Relaxed structures: NbPtAg3Pd

The Ag and Pd atoms of NbPtAg3Pd were arranged in different patterns on the sites that they share. All patterns used one cell of 12 atoms with 8 of these sites, and the atoms and the lattice relaxed.

NbPtAg3Pd (Pm), Amm2 order, relaxed in r2SCAN:
{"group": "Pm", "cell": {"a": 3.815, "b": 3.98, "c": 6.779, "beta": 106.33}, "sites": [["Ag", "1a", 0.3274, 0, 0.6548], ["Ag", "1b", 0.1629, 0.5, 0.3263], ["Ag", "1b", 0.8267, 0.5, 0.6534], ["Nb", "1a", 0.0007, 0, 0.0015], ["Pd", "1a", 0.65, 0, 0.3007], ["Pt", "1b", 0.4952, 0.5, 0.9903]]}

NbPtAg3Pd (Pm), Amm2 order, relaxed in PBEsol:
{"group": "Pm", "cell": {"a": 3.82, "b": 3.946, "c": 6.649, "beta": 106.64}, "sites": [["Ag", "1a", 0.3279, 0, 0.6558], ["Ag", "1b", 0.1622, 0.5, 0.3247], ["Ag", "1b", 0.8267, 0.5, 0.6537], ["Nb", "1a", 0, 0, 0.0002], ["Pd", "1a", 0.6509, 0, 0.3021], ["Pt", "1b", 0.4953, 0.5, 0.9905]]}

NbPtAg3Pd (C2/m), relaxed in PBEsol:
{"group": "C2/m", "cell": {"a": 7.9, "b": 7.65, "c": 6.641, "beta": 107.16}, "sites": [["Ag", "4i", 0.1678, 0, 0.6616], ["Ag", "8j", 0.0825, 0.2517, 0.3331], ["Nb", "4e", 0.25, 0.25, 0], ["Pd", "4i", 0.1713, 0.5, 0.6854], ["Pt", "2a", 0, 0, 0], ["Pt", "2b", 0, 0.5, 0]]}

NbPtAg3Pd (P1), relaxed in PBEsol:
12
Lattice="-3.8871 0.0054 3.8867 -3.8996 0.0068 -3.899 1.9493 -6.3368 0.0045" pbc="T T T"
Ag -1.948 -4.27 -1.948
Ag -3.92 -2.205 -1.929
Pt -1.982 -0.064 -1.912
Nb -7.727 0.01 -0.057
Nb -2.004 -6.326 0.042
Pd -3.891 -4.408 -0.003
Ag 0.001 -4.281 -0.001
Ag -5.84 -2.162 -0.007
Ag -1.942 -2.163 -0.004
Pd -1.942 -4.415 1.946
Ag -3.862 -2.201 1.918
Pt -1.912 -0.049 1.904
